Relaxed structures from a DFT study of S on W's site at the top of the slip by 1/2[11-1] on (112) in W (Im-3m)

They can include metastable forms and reference structures, such as a clean host or a free molecule. Learned potentials proposed many of the starting structures, and made any amorphous part.

A guest at one site (SW101), relaxed in r2SCAN with the slip held:
102
Lattice="0 -8.9631 0 8.2331 4.4815 0 0.6495 -2.2408 22.1807" pbc="T T T"
W 3.659 -6.722 0.548
W 0.913 -2.241 0.549
W 3.659 -2.241 0.546
W 6.401 -2.241 0.547
W 6.405 2.241 0.55
W 0.918 -6.723 0.55
W 1.828 -4.482 1.844
W 4.573 -4.486 1.839
W 7.32 -4.483 1.839
W 1.829 0 1.844
W 4.573 0.004 1.84
W 7.32 0.001 1.839
W 2.744 -2.241 3.13
W 5.494 -2.241 3.138
W 8.23 -2.241 3.129
W 5.492 2.241 3.138
W 8.235 2.241 3.14
W 2.737 -6.723 3.151
W 0.91 -8.961 4.436
W 0.909 -4.483 4.435
W 3.665 -4.476 4.416
W 6.401 -4.482 4.422
W 3.666 -0.006 4.416
W 6.402 0.001 4.422
W 1.834 -6.723 5.718
W 4.573 -6.722 5.72
W 1.836 -2.241 5.716
W 4.566 -2.241 5.718
W 7.314 -2.241 5.721
W 7.32 2.242 5.737
W 2.747 -4.463 6.967
W 5.488 -4.474 6.999
W 8.23 -4.472 7.011
W 2.749 -0.021 6.966
W 5.489 -0.007 7
W 8.229 -0.008 7.008
W 3.604 -6.722 8.278
W 0.866 -2.237 8.297
W 3.637 -2.241 8.316
W 6.333 -2.238 8.32
W 6.359 2.243 8.301
S 1.157 -6.731 8.647
W 1.871 -8.946 9.57
W 1.856 -4.507 9.565
W 4.571 -4.49 9.597
W 7.283 -4.49 9.583
W 4.574 0.011 9.597
W 7.289 0.015 9.582
W 1.579 -6.723 11.116
W 4.307 -6.722 11.108
W 1.575 -2.247 11.07
W 4.324 -2.237 11.098
W 7.001 -2.238 11.142
W 7.066 2.24 11.079
W 2.473 -8.963 12.364
W 2.477 -4.483 12.362
W 5.224 -4.486 12.387
W 7.973 -4.485 12.376
W 5.224 0.006 12.388
W 7.97 0.003 12.377
W 0.652 -6.721 13.675
W 3.393 -6.723 13.679
W 6.141 -6.722 13.681
W 0.651 -2.241 13.671
W 3.39 -2.241 13.672
W 6.137 -2.241 13.685
W 1.565 -8.964 14.958
W 1.565 -4.481 14.959
W 4.307 -4.481 14.96
W 7.055 -4.482 14.962
W 4.307 0 14.959
W 7.054 0 14.964
W 2.479 -2.24 16.249
W 2.478 -6.722 16.253
W 5.225 -6.722 16.254
W 5.223 -2.242 16.256
W 7.967 -2.241 16.258
W 7.969 2.241 16.254
W 0.65 -8.964 17.549
W 3.394 -8.962 17.55
W 0.65 -4.481 17.549
W 6.137 0.001 17.55
W 3.393 -4.482 17.551
W 6.139 -4.483 17.55
W 1.565 -6.723 18.843
W 4.308 -6.722 18.845
W 7.053 -6.723 18.843
W 1.565 -2.241 18.842
W 4.308 -2.241 18.843
W 7.054 -2.24 18.844
W 2.478 -8.963 20.139
W 2.479 -4.481 20.139
W 5.223 -4.482 20.139
W 7.969 -4.481 20.14
W 5.223 0 20.141
W 7.968 0 20.138
W 0.649 -6.722 21.434
W 3.393 -6.721 21.431
W 6.14 -6.722 21.432
W 0.65 -2.241 21.432
W 3.394 -2.242 21.432
W 6.138 -2.241 21.432

A guest at one site (SW101), relaxed in r2SCAN with the slip held:
102
Lattice="0 -8.9631 0 8.2331 4.4815 0 0.6495 -2.2408 22.1807" pbc="T T T"
W 0.925 -6.725 0.54
W 3.656 -6.717 0.547
W 0.925 -2.239 0.54
W 3.656 -2.246 0.547
W 6.396 -2.255 0.556
W 6.397 2.256 0.556
W 4.582 -4.481 1.837
W 7.309 -4.482 1.84
W 1.821 0 1.824
W 4.572 0.001 1.83
W 7.317 0 1.829
W 1.842 -4.482 1.858
W 2.746 -6.725 3.136
W 2.747 -2.238 3.136
W 5.485 -2.244 3.135
W 8.235 -2.24 3.121
W 5.485 2.243 3.135
W 8.236 2.241 3.121
W 0.914 -8.964 4.418
W 0.916 -4.481 4.43
W 3.656 -4.481 4.418
W 6.404 -4.482 4.425
W 3.657 0 4.415
W 6.409 0 4.409
W 1.828 -6.723 5.72
W 4.575 -6.725 5.717
W 1.828 -2.24 5.72
W 4.575 -2.238 5.717
W 7.318 -2.241 5.714
W 7.318 2.241 5.715
W 2.746 -4.482 6.996
W 5.489 -4.482 6.997
W 8.235 -4.482 6.996
W 2.746 0 6.998
W 5.489 0.001 6.999
W 8.228 0 6.997
W 0.914 -6.722 8.298
W 3.658 -6.722 8.302
W 0.915 -2.242 8.299
W 3.66 -2.241 8.299
W 6.404 -2.241 8.3
W 6.403 2.242 8.301
W 1.83 -8.966 9.588
W 1.827 -4.481 9.589
W 4.57 -4.479 9.59
W 7.319 -4.481 9.587
W 4.577 -0.002 9.588
W 7.32 0.001 9.591
W 1.562 -6.723 11.097
W 4.306 -6.721 11.1
W 1.564 -2.242 11.102
W 4.312 -2.243 11.099
W 7.056 -2.242 11.099
W 7.052 2.243 11.1
W 2.479 -8.965 12.387
W 2.479 -4.481 12.389
W 5.223 -4.481 12.389
W 7.967 -4.481 12.39
W 5.224 0 12.386
W 7.968 0 12.39
W 0.654 -6.723 13.692
W 3.394 -6.724 13.689
W 6.137 -6.723 13.69
W 0.648 -2.24 13.692
W 3.394 -2.24 13.691
W 6.136 -2.24 13.692
W 1.564 -8.963 14.973
W 1.564 -4.482 14.974
W 4.307 -4.485 14.971
W 7.054 -4.482 14.969
W 4.308 0.003 14.971
W 7.054 0.001 14.969
W 2.474 -6.723 16.28
W 5.226 -6.722 16.273
W 2.479 -2.241 16.263
W 5.227 -2.241 16.27
W 7.967 -2.241 16.258
W 7.968 2.241 16.271
W 0.647 -8.963 17.567
W 3.398 -8.965 17.553
W 0.648 -4.483 17.567
W 3.398 -4.478 17.554
W 6.136 -4.484 17.553
W 6.137 0.002 17.552
W 1.574 -2.24 18.848
W 7.041 -2.24 18.83
W 1.565 -6.722 18.859
W 4.31 -6.723 18.858
W 7.062 -6.722 18.864
W 4.3 -2.241 18.852
W 2.486 -8.978 20.132
W 2.487 -4.467 20.133
W 5.226 -4.476 20.141
W 7.958 -4.483 20.149
W 5.227 -0.006 20.142
W 7.957 0.002 20.149
S 0.649 -6.722 21.434
W 3.383 -6.723 21.433
W 6.117 -6.722 21.436
W 0.649 -2.241 21.434
W 3.416 -2.241 21.433
W 6.149 -2.24 21.436

A guest at one site (SW101), relaxed in r2SCAN with the slip held:
102
Lattice="0 -8.9631 0 8.2331 4.4815 0 0.6495 -2.2408 22.1807" pbc="T T T"
W 0.916 -6.723 0.546
W 3.657 -6.723 0.548
W 0.916 -2.241 0.545
W 3.658 -2.241 0.547
W 6.403 -2.24 0.546
W 6.404 2.241 0.546
W 1.829 -4.481 1.845
W 4.575 -4.482 1.843
W 7.32 -4.482 1.845
W 1.83 -0.001 1.844
W 4.573 0 1.845
W 7.318 0 1.843
W 2.745 -6.722 3.142
W 2.745 -2.241 3.141
W 5.488 -2.239 3.139
W 8.233 -2.24 3.138
W 5.488 2.239 3.139
W 8.232 2.24 3.138
W 0.922 -8.963 4.438
W 0.916 -4.482 4.44
W 3.659 -4.482 4.434
W 6.401 -4.482 4.438
W 3.654 0 4.44
W 6.404 0 4.44
W 1.833 -6.725 5.743
W 4.57 -6.73 5.732
W 1.833 -2.238 5.742
W 4.57 -2.233 5.731
W 7.319 -2.238 5.72
W 7.319 2.237 5.721
W 2.756 -4.481 7.017
W 5.487 -4.481 7.01
W 8.205 -4.481 6.976
W 5.494 -0.001 7.009
W 8.251 0 7.022
W 2.739 0 7.117
W 0.917 -6.723 8.307
W 3.671 -6.697 8.327
W 3.67 -2.268 8.324
W 0.911 -2.239 8.308
W 6.393 -2.241 8.299
W 6.393 2.241 8.3
S 1.551 -8.963 9.346
W 1.932 -4.482 9.612
W 4.617 -4.48 9.621
W 7.369 -4.479 9.587
W 4.677 -0.002 9.572
W 7.298 -0.001 9.589
W 1.559 -6.822 11.025
W 1.561 -2.143 11.024
W 4.318 -6.703 11.103
W 4.318 -2.26 11.103
W 7.046 -2.243 11.082
W 7.05 2.244 11.083
W 2.488 -8.963 12.332
W 2.471 -4.482 12.343
W 5.224 -4.481 12.394
W 7.951 -4.482 12.415
W 5.21 0.001 12.355
W 7.996 0 12.351
W 0.654 -6.723 13.647
W 0.654 -2.241 13.647
W 3.389 -6.724 13.667
W 6.138 -6.73 13.674
W 3.39 -2.24 13.668
W 6.137 -2.234 13.674
W 1.562 -8.963 14.942
W 1.568 -4.481 14.94
W 4.306 -4.482 14.949
W 4.302 0 14.936
W 7.059 0 14.939
W 7.055 -4.482 14.963
W 2.478 -6.721 16.238
W 5.224 -6.724 16.245
W 2.478 -2.242 16.238
W 5.224 -2.238 16.245
W 7.969 -2.238 16.246
W 7.969 2.238 16.246
W 0.651 -8.963 17.54
W 3.394 -8.962 17.54
W 0.65 -4.482 17.537
W 3.394 -4.482 17.54
W 6.137 -4.482 17.543
W 6.138 -0.001 17.538
W 1.564 -6.722 18.837
W 4.308 -6.723 18.837
W 7.054 -6.722 18.838
W 1.564 -2.24 18.837
W 4.308 -2.24 18.837
W 7.054 -2.241 18.839
W 2.479 -8.963 20.134
W 2.479 -4.482 20.134
W 5.223 -4.482 20.133
W 7.968 -4.482 20.134
W 5.224 0 20.132
W 7.967 0 20.132
W 0.65 -6.722 21.431
W 3.394 -6.722 21.431
W 6.138 -6.722 21.431
W 0.651 -2.241 21.43
W 3.394 -2.24 21.431
W 6.137 -2.241 21.431

A guest at one site (SW101), relaxed in r2SCAN with the slip held:
102
Lattice="0 -8.9631 0 8.2331 4.4815 0 0.6495 -2.2408 22.1807" pbc="T T T"
W 0.917 -6.723 0.546
W 3.658 -6.722 0.546
W 0.914 -2.24 0.546
W 3.659 -2.241 0.544
W 6.401 -2.241 0.543
W 6.405 2.241 0.546
W 1.83 -4.481 1.839
W 4.573 -4.486 1.834
W 7.32 -4.481 1.834
W 1.83 0 1.839
W 4.573 0.004 1.835
W 7.319 0 1.834
W 2.738 -6.723 3.144
W 2.747 -2.241 3.128
W 5.492 -2.24 3.135
W 8.23 -2.24 3.122
W 5.49 2.24 3.13
W 8.236 2.241 3.132
W 0.914 -8.963 4.425
W 0.914 -4.481 4.425
W 3.663 -4.477 4.417
W 6.4 -4.479 4.415
W 3.663 -0.005 4.418
W 6.401 -0.003 4.416
W 1.815 -6.722 5.727
W 4.572 -6.722 5.706
W 1.836 -2.241 5.719
W 4.566 -2.241 5.726
W 7.333 -2.241 5.719
W 7.321 2.242 5.716
W 2.743 -4.502 6.982
W 5.495 -4.463 6.986
W 8.228 -4.49 6.985
W 2.743 0.019 6.98
W 5.496 -0.018 6.988
W 8.228 0.01 6.985
W 3.744 -6.723 8.243
W 0.982 -2.241 8.27
W 3.689 -2.243 8.307
W 6.476 -2.241 8.3
W 6.405 2.24 8.284
S 0.658 -6.719 9.088
W 1.861 -8.904 9.57
W 7.299 -4.581 9.572
W 1.857 -4.538 9.571
W 4.564 -4.487 9.576
W 4.561 0 9.577
W 7.301 0.102 9.573
W 4.278 -6.723 11.097
W 1.532 -2.239 11.05
W 4.335 -2.241 11.084
W 7.037 -2.239 11.111
W 7.051 2.241 11.1
W 1.619 -6.723 11.246
W 2.482 -8.977 12.374
W 2.482 -4.468 12.373
W 5.225 -4.474 12.378
W 7.964 -4.483 12.384
W 5.226 -0.007 12.377
W 7.963 0.002 12.385
W 0.647 -6.721 13.699
W 3.412 -6.723 13.706
W 6.131 -6.722 13.688
W 0.65 -2.241 13.67
W 3.388 -2.241 13.669
W 6.135 -2.241 13.681
W 1.565 -8.965 14.963
W 1.564 -4.479 14.965
W 4.308 -4.478 14.964
W 7.053 -4.481 14.962
W 4.307 -0.004 14.964
W 7.053 -0.001 14.964
W 2.479 -6.722 16.259
W 5.228 -6.722 16.261
W 2.479 -2.24 16.252
W 5.222 -2.242 16.257
W 7.965 -2.241 16.266
W 7.967 2.241 16.257
W 0.649 -8.964 17.551
W 3.395 -8.963 17.55
W 0.65 -4.48 17.551
W 3.394 -4.481 17.551
W 6.138 -4.482 17.552
W 6.137 0 17.551
W 1.565 -6.722 18.846
W 4.308 -6.722 18.846
W 7.054 -6.723 18.844
W 1.566 -2.241 18.843
W 4.308 -2.241 18.845
W 7.054 -2.24 18.845
W 2.478 -8.964 20.139
W 2.479 -4.481 20.139
W 5.224 -4.482 20.137
W 7.969 -4.482 20.139
W 5.223 0.001 20.141
W 7.968 0.001 20.138
W 0.649 -6.723 21.432
W 3.394 -6.721 21.43
W 6.139 -6.722 21.432
W 0.65 -2.24 21.431
W 3.394 -2.243 21.431
W 6.138 -2.24 21.432

A guest at one site (SW101), relaxed in r2SCAN with the slip held:
102
Lattice="0 -8.9631 0 8.2331 4.4815 0 0.6495 -2.2408 22.1807" pbc="T T T"
W 0.916 -6.721 0.554
W 3.659 -6.722 0.559
W 0.916 -2.241 0.555
W 3.658 -2.241 0.559
W 6.402 -2.237 0.554
W 6.403 2.236 0.554
W 4.575 -4.482 1.844
W 1.825 0 1.845
W 1.83 -4.482 1.853
W 7.325 -4.481 1.855
W 4.567 0 1.866
W 7.32 0 1.855
W 2.739 -6.724 3.148
W 2.74 -2.239 3.148
W 5.496 -2.247 3.132
W 8.231 -2.244 3.137
W 5.496 2.247 3.132
W 8.231 2.243 3.137
W 3.661 -4.482 4.425
W 6.396 -4.481 4.434
W 3.668 0.001 4.419
W 6.397 0 4.438
W 0.919 -8.964 4.46
W 0.912 -4.481 4.45
W 1.824 -6.714 5.733
W 4.578 -6.704 5.696
W 4.578 -2.259 5.696
W 1.825 -2.249 5.732
W 7.319 -2.242 5.726
W 7.319 2.242 5.727
W 2.704 -4.482 7.003
W 5.462 -4.482 7.006
W 8.183 -4.483 7.013
W 5.421 0 7.005
W 8.184 -0.001 7.012
S 2.976 0.004 7.522
W 0.887 -6.693 8.3
W 3.683 -6.726 8.298
W 0.886 -2.271 8.301
W 3.682 -2.236 8.298
W 6.408 -2.226 8.31
W 6.409 2.227 8.311
W 1.765 -8.963 9.579
W 1.856 -4.484 9.598
W 4.557 -4.478 9.575
W 7.3 -4.48 9.591
W 7.318 -0.001 9.609
W 4.647 -0.003 9.672
W 1.565 -6.739 11.1
W 4.305 -6.688 11.103
W 4.308 -2.274 11.108
W 1.574 -2.228 11.1
W 7.049 -2.244 11.108
W 7.051 2.246 11.108
W 2.489 -8.963 12.38
W 2.466 -4.481 12.397
W 5.227 -4.482 12.393
W 7.968 -4.482 12.389
W 5.217 0.001 12.38
W 7.974 0.001 12.392
W 0.648 -6.725 13.689
W 3.394 -6.723 13.688
W 6.139 -6.721 13.691
W 0.649 -2.238 13.689
W 3.395 -2.24 13.69
W 6.139 -2.242 13.692
W 1.565 -8.963 14.969
W 1.565 -4.482 14.971
W 4.308 -4.481 14.974
W 7.053 -4.482 14.973
W 4.308 0 14.974
W 7.052 0.001 14.969
W 2.478 -6.722 16.265
W 5.223 -6.723 16.265
W 2.477 -2.242 16.267
W 5.225 -2.24 16.266
W 7.968 -2.241 16.266
W 7.97 2.24 16.266
W 0.65 -8.962 17.561
W 3.394 -8.962 17.558
W 0.649 -4.482 17.559
W 3.393 -4.482 17.559
W 6.138 -4.482 17.561
W 6.139 0 17.561
W 1.565 -6.722 18.854
W 4.309 -6.722 18.855
W 7.053 -6.723 18.854
W 1.566 -2.24 18.855
W 4.308 -2.24 18.854
W 7.052 -2.241 18.857
W 2.479 -8.964 20.15
W 2.479 -4.481 20.149
W 5.223 -4.483 20.147
W 7.968 -4.482 20.148
W 5.222 0.001 20.147
W 7.968 0 20.148
W 0.651 -6.722 21.444
W 3.393 -6.722 21.445
W 6.139 -6.721 21.443
W 0.648 -2.241 21.444
W 3.397 -2.241 21.446
W 6.139 -2.241 21.443

A guest at one site (SW101), relaxed in r2SCAN with the slip held:
102
Lattice="0 -8.9631 0 8.2331 4.4815 0 0.6495 -2.2408 22.1807" pbc="T T T"
W 3.609 -6.722 0.543
W 0.894 -2.241 0.539
W 3.66 -2.241 0.547
W 6.358 2.241 0.548
W 6.39 -2.239 0.552
S 1.045 -6.725 0.932
W 1.842 -4.484 1.83
W 4.575 -4.487 1.836
W 7.305 -4.502 1.831
W 1.843 0.001 1.83
W 4.575 0.006 1.836
W 7.305 0.022 1.832
W 2.736 -2.241 3.122
W 5.483 -2.241 3.122
W 8.226 -2.241 3.134
W 5.493 2.241 3.132
W 8.227 2.24 3.13
W 2.767 -6.723 3.169
W 0.914 -8.965 4.419
W 0.915 -4.479 4.419
W 3.66 -4.477 4.429
W 6.402 -4.481 4.427
W 3.66 -0.005 4.43
W 6.403 0 4.427
W 1.829 -6.723 5.726
W 4.575 -6.723 5.715
W 1.83 -2.241 5.714
W 4.574 -2.241 5.711
W 7.317 -2.241 5.721
W 7.32 2.241 5.72
W 2.744 -4.482 6.998
W 5.49 -4.481 6.998
W 8.232 -4.483 6.998
W 2.744 -0.001 6.999
W 5.489 0 6.999
W 8.232 0.001 6.998
W 0.913 -6.722 8.297
W 3.661 -6.722 8.297
W 0.916 -2.241 8.295
W 3.659 -2.241 8.298
W 6.404 -2.24 8.298
W 6.403 2.24 8.297
W 1.831 -8.963 9.587
W 1.831 -4.48 9.587
W 4.569 -4.481 9.588
W 7.32 -4.482 9.589
W 4.574 -0.002 9.59
W 7.319 -0.001 9.589
W 1.562 -6.721 11.097
W 4.306 -6.72 11.096
W 1.565 -2.24 11.096
W 4.311 -2.243 11.097
W 7.054 -2.241 11.096
W 7.053 2.239 11.094
W 2.48 -8.963 12.384
W 2.478 -4.482 12.387
W 5.225 -4.483 12.386
W 7.968 -4.482 12.387
W 5.221 0 12.39
W 7.968 0.001 12.388
W 0.65 -6.723 13.685
W 3.393 -6.721 13.685
W 6.137 -6.722 13.685
W 0.65 -2.24 13.684
W 3.394 -2.243 13.683
W 6.138 -2.241 13.685
W 1.569 -8.964 14.968
W 1.562 -4.482 14.968
W 4.308 -4.481 14.967
W 7.051 -4.481 14.968
W 4.309 -0.001 14.965
W 7.053 0 14.967
W 2.479 -6.722 16.263
W 5.223 -6.727 16.259
W 2.478 -2.241 16.263
W 5.223 -2.237 16.259
W 7.969 -2.24 16.258
W 7.969 2.24 16.258
W 0.645 -8.963 17.548
W 3.394 -4.481 17.549
W 3.388 -8.964 17.57
W 0.651 -4.481 17.56
W 6.145 -4.482 17.558
W 6.141 0 17.561
W 4.315 -6.717 18.837
W 7.05 -6.721 18.841
W 4.315 -2.246 18.837
W 7.051 -2.242 18.841
W 1.56 -6.722 18.852
W 1.56 -2.24 18.853
W 2.483 -8.963 20.127
W 2.487 -4.482 20.132
W 5.216 -4.482 20.139
W 7.969 -4.481 20.143
W 5.216 0 20.145
W 7.971 0 20.156
W 0.643 -6.71 21.435
W 3.397 -6.707 21.403
W 6.141 -6.719 21.431
W 0.644 -2.254 21.434
W 3.397 -2.258 21.403
W 6.14 -2.244 21.43

A guest at one site (SW101), relaxed in r2SCAN with the slip held:
102
Lattice="0 -8.9631 0 8.2331 4.4815 0 0.6495 -2.2408 22.1807" pbc="T T T"
W 0.927 -6.719 0.547
W 6.389 -2.263 0.55
W 0.927 -2.245 0.547
W 3.661 -6.716 0.555
W 3.661 -2.247 0.555
W 6.39 2.263 0.551
W 7.312 -4.482 1.848
W 1.821 0 1.839
W 4.568 0 1.841
W 1.854 -4.482 1.887
W 4.578 -4.481 1.85
W 7.312 -0.001 1.851
W 2.745 -6.728 3.148
W 2.746 -2.235 3.147
W 5.488 -2.24 3.146
W 8.233 -2.243 3.138
W 5.488 2.24 3.147
W 8.233 2.244 3.138
W 0.915 -8.963 4.432
W 0.914 -4.481 4.443
W 3.66 -4.481 4.432
W 6.406 -4.482 4.437
W 3.657 0 4.43
W 6.403 0 4.44
W 1.83 -6.722 5.731
W 4.574 -6.722 5.73
W 1.83 -2.241 5.732
W 4.575 -2.241 5.73
W 7.318 -2.242 5.73
W 7.318 2.242 5.73
W 2.744 -4.483 7.009
W 5.488 -4.482 7.01
W 8.235 -4.482 7.009
W 2.746 0 7.011
W 5.488 0.001 7.013
W 8.231 0 7.012
W 0.914 -6.723 8.311
W 3.659 -6.722 8.313
W 0.915 -2.241 8.311
W 3.659 -2.241 8.311
W 6.403 -2.241 8.311
W 6.404 2.242 8.313
W 1.83 -8.965 9.599
W 1.828 -4.481 9.601
W 4.57 -4.48 9.599
W 7.319 -4.481 9.598
W 4.577 -0.001 9.6
W 7.319 0 9.603
W 1.561 -6.723 11.109
W 4.306 -6.72 11.11
W 1.564 -2.242 11.112
W 4.312 -2.243 11.108
W 7.056 -2.242 11.109
W 7.052 2.243 11.11
W 2.479 -8.966 12.395
W 2.479 -4.481 12.397
W 5.224 -4.481 12.398
W 7.967 -4.48 12.399
W 5.225 -0.001 12.395
W 7.968 0 12.4
W 0.654 -6.723 13.701
W 3.393 -6.723 13.697
W 6.137 -6.722 13.698
W 0.647 -2.24 13.7
W 3.394 -2.24 13.699
W 6.135 -2.24 13.7
W 1.564 -8.963 14.98
W 1.564 -4.482 14.98
W 4.308 -4.486 14.977
W 7.054 -4.482 14.976
W 4.308 0.005 14.977
W 7.054 0.001 14.975
W 2.473 -6.723 16.289
W 5.226 -6.722 16.279
W 2.48 -2.241 16.268
W 5.23 -2.241 16.277
W 7.964 -2.241 16.266
W 7.968 2.241 16.278
W 0.645 -8.963 17.57
W 3.401 -8.969 17.556
W 0.646 -4.482 17.57
W 3.4 -4.475 17.556
W 6.135 -4.48 17.56
W 6.136 -0.001 17.56
W 1.569 -6.722 18.845
W 4.303 -6.723 18.863
W 7.055 -6.723 18.874
W 1.571 -2.241 18.851
W 4.299 -2.241 18.858
W 7.054 -2.24 18.86
W 2.481 -8.978 20.121
W 2.482 -4.468 20.12
W 5.227 -4.477 20.148
W 5.226 -0.004 20.148
W 7.962 -4.494 20.153
W 7.961 0.013 20.153
W 3.346 -6.723 21.441
W 6.094 -6.722 21.447
W 0.63 -2.241 21.438
W 3.395 -2.241 21.446
W 6.127 -2.241 21.452
S 0.774 -6.721 21.827
